Relaxed surfaces of PtIr2W8C7 (P-6m2)

Miller indices refer to the conventional cell with roughly a = 2.9 Å, c = 28.7 Å. A slab's termination, or an adsorbate's site, needn't be the most stable one. Unless it was free, the lattice is the bulk crystal's, which may come from another functional.

A (0001) slab (7 C, 2 Ir, 1 Pt and 8 W atoms), relaxed in r2SCAN with the first 13 atoms held:
18
Lattice="2.8831 0 0 -1.4415 2.4968 0 0 0 41.1395" pbc="T T F"
W 0 0 11.788
C 0 1.665 13.192
W 0 0 14.616
C 0 1.665 16.038
W 0 0 17.464
C 0 1.665 18.886
W 0 0 20.309
C 0 1.665 21.732
W 0 0 23.155
C 0 1.665 24.579
W 0 0 26.001
C 0 1.665 27.426
W 0 0 28.849
Pt 1.442 0.832 7.39
Ir 0 1.665 9.702
C 0 1.665 30.28
W 0 0 31.677
Ir 0 1.665 33.729
